Relaxed structures: P4mm BaTiO3(100) on Pmna PdP2O6(210)

4 cells of BaTiO3(100) on 1 of PdP2O6(210), with [001] along [001]; the film is strained by +2.7% and −3.3% in the plane and +1.0% along its normal. The learned potential PET-MAD placed the film on the substrate, for up to three pairs of terminations. DFT then relaxed up to 6 Å on each side of the interface, with the rest of the substrate held and the rest of the film rigid, and the same atoms of each slab alone.

The strained slab of P4mm BaTiO3(100) alone (20 Ba, 60 O and 20 Ti atoms), relaxed in r2SCAN+rVV10:
100
Lattice="4.148 0 0 0 15.3867 0 0 0 32" pbc="T T F"
Ba 1.121 1.452 7.015
O 3.089 3.378 6.982
Ba 1.121 5.298 7.015
O 3.089 7.224 6.982
Ba 1.121 9.145 7.015
O 3.089 11.071 6.982
Ba 1.121 12.992 7.015
O 3.089 14.918 6.982
O 3.053 1.454 8.92
O 0.957 3.377 8.886
Ti 3.241 3.374 8.887
O 3.053 5.301 8.92
O 0.957 7.223 8.886
Ti 3.241 7.221 8.887
O 3.053 9.148 8.92
O 0.957 11.07 8.886
Ti 3.241 11.068 8.887
O 3.053 12.994 8.92
O 0.957 14.917 8.886
Ti 3.241 14.914 8.887
Ba 1.104 1.45 10.948
O 3.1 3.379 10.935
Ba 1.104 5.296 10.948
O 3.1 7.226 10.935
Ba 1.104 9.143 10.948
O 3.1 11.072 10.935
Ba 1.104 12.99 10.948
O 3.1 14.919 10.935
O 3.045 1.462 12.923
O 0.928 3.394 12.924
Ti 3.256 3.353 12.924
O 3.045 5.309 12.923
O 0.928 7.241 12.924
Ti 3.256 7.199 12.924
O 3.045 9.156 12.923
Ti 3.256 11.046 12.924
O 0.928 11.087 12.924
O 3.045 13.002 12.923
O 0.928 14.934 12.924
Ti 3.256 14.893 12.924
Ba 1.106 1.446 14.932
O 3.099 3.381 14.931
Ba 1.106 5.293 14.932
O 3.099 7.227 14.931
Ba 1.106 9.139 14.932
O 3.099 11.074 14.931
Ba 1.106 12.986 14.932
O 3.099 14.921 14.931
O 3.045 1.462 16.94
O 0.928 3.394 16.941
Ti 3.256 3.353 16.941
O 3.045 5.309 16.94
O 0.928 7.241 16.941
Ti 3.256 7.199 16.941
O 3.045 9.156 16.94
Ti 3.256 11.046 16.941
O 0.928 11.087 16.941
O 3.045 13.002 16.94
O 0.928 14.934 16.941
Ti 3.256 14.893 16.941
Ba 1.106 1.446 18.949
O 3.099 3.381 18.948
Ba 1.106 5.293 18.949
O 3.099 7.227 18.948
Ba 1.106 9.139 18.949
O 3.099 11.074 18.948
Ba 1.106 12.986 18.949
O 3.099 14.921 18.948
O 3.033 1.453 20.945
O 0.917 3.375 20.937
Ti 3.259 3.373 20.924
O 3.033 5.3 20.945
O 0.917 7.222 20.937
Ti 3.259 7.22 20.924
O 3.033 9.146 20.945
O 0.917 11.069 20.937
Ti 3.259 11.067 20.924
O 3.033 12.993 20.945
O 0.917 14.915 20.937
Ti 3.259 14.913 20.924
O 3.089 3.377 22.941
O 3.089 7.224 22.941
O 3.089 11.07 22.941
O 3.089 14.917 22.941
Ba 1.1 1.451 23.021
Ba 1.1 5.298 23.021
Ba 1.1 9.145 23.021
Ba 1.1 12.991 23.021
Ti 3.255 3.375 24.828
Ti 3.255 7.221 24.828
Ti 3.255 11.068 24.828
Ti 3.255 14.915 24.828
O 0.863 3.376 24.903
O 0.863 7.223 24.903
O 0.863 11.069 24.903
O 0.863 14.916 24.903
O 3.001 1.453 25.012
O 3.001 5.3 25.012
O 3.001 9.146 25.012
O 3.001 12.993 25.012

The interface (20 Ba, 120 O, 20 P, 10 Pd and 20 Ti atoms), relaxed in r2SCAN+rVV10:
190
Lattice="4.148 0 0 0 15.3867 0 0 0 51.2" pbc="T T F"
O 3.645 0.174 6.628
O 2.579 7.865 6.631
O 1.21 1.699 7.803
O 0.873 9.397 7.808
P 0.17 0.472 7.882
P 1.909 8.164 7.887
O 2.873 3.456 8.401
O 3.355 11.147 8.417
Pd 1.98 5.273 8.479
Pd 0.106 12.961 8.486
O 1.133 7.055 8.611
O 0.948 14.748 8.602
P 2.225 2.192 8.917
P 4.006 9.881 8.925
O 3.31 1.06 9.025
O 2.922 8.748 9.027
O 1.461 2.266 10.216
O 0.624 9.95 10.224
O 2.866 5.66 10.26
O 3.357 13.361 10.257
P 2.071 5.676 11.535
O 1.04 6.885 11.529
P 0.002 13.37 11.534
O 1.033 14.577 11.529
O 1.304 4.465 11.963
O 0.77 12.159 11.956
Pd 2.12 2.647 12.058
Pd 4.107 10.338 12.06
O 2.841 0.791 12.24
O 3.381 8.484 12.24
O 3.111 6.07 12.677
P 0 7.276 12.671
O 3.111 13.763 12.677
P 2.074 14.969 12.671
O 2.841 3.107 13.886
O 3.381 10.8 13.886
O 0.767 7.267 13.954
O 1.307 14.96 13.954
P 2.074 3.097 15.168
O 1.037 4.303 15.163
P 0 10.791 15.168
O 1.037 11.997 15.163
O 1.307 1.889 15.599
O 0.767 9.583 15.599
Pd 2.074 0.05 15.736
Pd 0 7.743 15.736
O 3.381 5.903 15.873
O 2.841 13.596 15.873
O 3.111 3.489 16.309
P 0 4.695 16.304
O 3.111 11.182 16.309
P 2.074 12.389 16.304
O 2.841 0.526 17.518
O 3.381 8.219 17.518
O 0.767 4.686 17.586
O 1.307 12.379 17.586
P 2.074 0.516 18.801
O 1.037 1.723 18.795
P 0 8.21 18.801
O 1.037 9.416 18.795
O 0.748 6.996 19.256
O 1.321 14.691 19.256
O 3.343 3.315 19.421
Pd 4.14 5.136 19.369
O 2.876 11.014 19.426
Pd 2.073 12.832 19.374
P 4.13 2.141 19.914
P 2.09 9.836 19.914
O 3.115 0.916 19.951
O 3.106 8.613 19.951
O 0.753 2.239 21.2
O 3.39 5.442 21.201
O 1.31 9.936 21.195
O 2.802 13.146 21.218
O 1.073 6.76 22.258
O 0.97 14.455 22.29
P 0.001 5.608 22.483
P 2.045 13.305 22.5
O 2.887 8.466 22.842
O 3.311 0.777 22.865
Pd 4.091 2.587 23.029
Pd 2.118 10.279 23.023
O 0.708 4.441 23.125
O 1.347 12.13 23.139
P 2.063 7.328 23.391
P 4.127 15.025 23.424
O 3.103 6.133 23.568
O 3.086 13.83 23.592
O 1.213 7.579 24.562
O 0.814 15.279 24.6
O 1.008 2.004 26.449
O 3.06 3.889 26.517
O 1.054 9.683 26.461
O 3.055 11.583 26.512
Ti 1.253 0.054 26.584
O 3.001 0.056 26.604
O 1.059 5.794 26.588
Ti 1.317 7.747 26.592
O 3.074 7.745 26.633
O 1.035 13.48 26.586
Ti 1.28 3.909 26.674
Ti 1.274 11.6 26.674
O 1.08 0.078 28.546
Ba 3.264 1.968 28.478
O 1.135 3.865 28.539
Ba 3.282 5.827 28.489
Ba 3.283 9.661 28.483
O 1.132 11.56 28.538
Ba 3.257 13.523 28.482
O 1.117 7.768 28.561
Ti 1.271 0.052 30.534
O 3.086 0.051 30.541
O 1.07 5.813 30.536
Ti 1.283 7.745 30.534
O 3.099 7.745 30.548
O 1.062 13.509 30.532
O 1.061 1.979 30.552
Ti 1.287 3.894 30.579
O 3.1 3.894 30.552
O 1.068 9.676 30.555
Ti 1.286 11.587 30.579
O 3.099 11.592 30.551
O 1.122 0.056 32.539
Ba 3.276 1.968 32.54
O 1.122 3.902 32.539
Ba 3.276 5.814 32.54
O 1.122 7.749 32.539
Ba 3.276 9.661 32.54
O 1.122 11.596 32.539
Ba 3.276 13.508 32.54
Ti 1.278 0.028 34.549
O 3.099 0.069 34.548
O 1.067 1.984 34.548
Ti 1.278 3.874 34.549
O 3.099 3.916 34.548
O 1.067 5.831 34.548
Ti 1.278 7.721 34.549
O 3.099 7.762 34.548
O 1.067 9.677 34.548
Ti 1.278 11.568 34.549
O 3.099 11.609 34.548
O 1.067 13.524 34.548
O 1.122 0.056 36.556
Ba 3.276 1.968 36.557
O 1.122 3.902 36.556
Ba 3.276 5.814 36.557
O 1.122 7.749 36.556
Ba 3.276 9.661 36.557
O 1.122 11.596 36.556
Ba 3.276 13.508 36.557
Ti 1.278 0.028 38.566
O 3.099 0.069 38.566
O 1.067 1.984 38.565
Ti 1.278 3.874 38.566
O 3.099 3.916 38.566
O 1.067 5.831 38.565
Ti 1.278 7.721 38.566
O 3.099 7.762 38.566
O 1.067 9.677 38.565
Ti 1.278 11.568 38.566
O 3.099 11.609 38.566
O 1.067 13.524 38.565
O 1.121 0.054 40.548
Ba 3.278 1.968 40.544
O 1.121 3.901 40.548
Ba 3.278 5.815 40.544
O 1.121 7.748 40.548
Ba 3.278 9.662 40.544
O 1.121 11.594 40.548
Ba 3.278 13.508 40.544
Ti 1.263 0.044 42.6
O 3.128 0.05 42.605
O 1.077 1.976 42.566
Ti 1.263 3.891 42.6
O 3.128 3.896 42.605
O 1.077 5.823 42.566
Ti 1.263 7.738 42.6
O 3.128 7.743 42.605
O 1.077 9.67 42.566
Ti 1.263 11.585 42.6
O 3.128 11.59 42.605
O 1.077 13.516 42.566
O 1.105 0.054 44.502
Ba 3.296 1.97 44.473
O 1.105 3.901 44.502
Ba 3.296 5.817 44.473
O 1.105 7.747 44.502
Ba 3.296 9.663 44.473
O 1.105 11.594 44.502
Ba 3.296 13.51 44.473

The strained slab of P4mm BaTiO3(100) alone (20 Ba, 60 O and 20 Ti atoms), relaxed in r2SCAN+rVV10:
100
Lattice="4.148 0 0 0 15.3867 0 0 0 32" pbc="T T F"
O 0.992 1.995 7.001
O 0.992 5.842 7.001
O 0.992 9.689 7
O 0.992 13.535 7
O 3.001 0.071 7.1
O 3.001 3.918 7.1
O 3 7.765 7.1
O 3 11.611 7.1
Ti 1.242 0.07 7.172
Ti 1.242 3.917 7.173
Ti 1.242 7.763 7.173
Ti 1.242 11.61 7.172
Ba 3.237 1.994 8.975
Ba 3.237 5.841 8.975
Ba 3.237 9.687 8.976
Ba 3.237 13.534 8.975
O 1.081 0.071 9.055
O 1.081 3.918 9.055
O 1.081 7.765 9.054
O 1.081 11.611 9.054
Ti 1.252 0.069 11.073
O 3.062 0.07 11.062
O 1.032 1.995 11.055
Ti 1.252 3.915 11.073
O 3.062 3.917 11.062
O 1.032 5.842 11.055
Ti 1.252 7.762 11.074
O 3.062 7.764 11.062
O 1.032 9.688 11.055
Ti 1.252 11.609 11.073
O 3.062 11.61 11.062
O 1.032 13.535 11.055
O 1.091 0.076 13.05
O 1.091 3.922 13.05
O 1.091 7.769 13.05
O 1.091 11.616 13.05
Ba 3.246 1.988 13.05
Ba 3.246 5.835 13.05
Ba 3.246 9.681 13.05
Ba 3.246 13.528 13.05
Ti 1.248 0.048 15.06
O 3.068 0.089 15.059
O 1.036 2.004 15.058
Ti 1.248 3.895 15.06
O 3.068 3.936 15.059
O 1.036 5.851 15.058
Ti 1.248 7.741 15.06
O 3.068 7.783 15.059
O 1.036 9.697 15.058
Ti 1.248 11.588 15.06
O 3.068 11.629 15.059
O 1.036 13.544 15.058
O 1.091 0.076 17.067
Ba 3.246 1.988 17.068
O 1.091 3.922 17.067
Ba 3.246 5.835 17.068
O 1.091 7.769 17.067
Ba 3.246 9.681 17.068
O 1.091 11.616 17.067
Ba 3.246 13.528 17.068
Ti 1.248 0.048 19.077
O 3.068 0.089 19.076
O 1.036 2.004 19.075
Ti 1.248 3.895 19.077
O 3.068 3.936 19.076
O 1.036 5.851 19.075
Ti 1.248 7.741 19.077
O 3.068 7.783 19.076
O 1.036 9.697 19.075
Ti 1.248 11.588 19.077
O 3.068 11.629 19.076
O 1.036 13.544 19.075
O 1.09 0.075 21.058
Ba 3.247 1.989 21.054
O 1.09 3.921 21.058
Ba 3.247 5.835 21.054
O 1.09 7.768 21.058
Ba 3.247 9.682 21.054
O 1.09 11.615 21.058
Ba 3.247 13.529 21.054
Ti 1.232 0.065 23.11
O 3.097 0.07 23.115
O 1.047 1.996 23.076
Ti 1.232 3.911 23.11
O 3.097 3.916 23.115
O 1.047 5.843 23.076
Ti 1.232 7.758 23.11
O 3.097 7.763 23.115
O 1.047 9.69 23.076
Ti 1.232 11.605 23.11
O 3.097 11.61 23.115
O 1.047 13.537 23.076
O 1.074 0.074 25.012
Ba 3.266 1.99 24.984
O 1.074 3.921 25.012
Ba 3.266 5.837 24.984
O 1.074 7.768 25.012
Ba 3.266 9.683 24.984
O 1.074 11.614 25.012
Ba 3.266 13.53 24.984
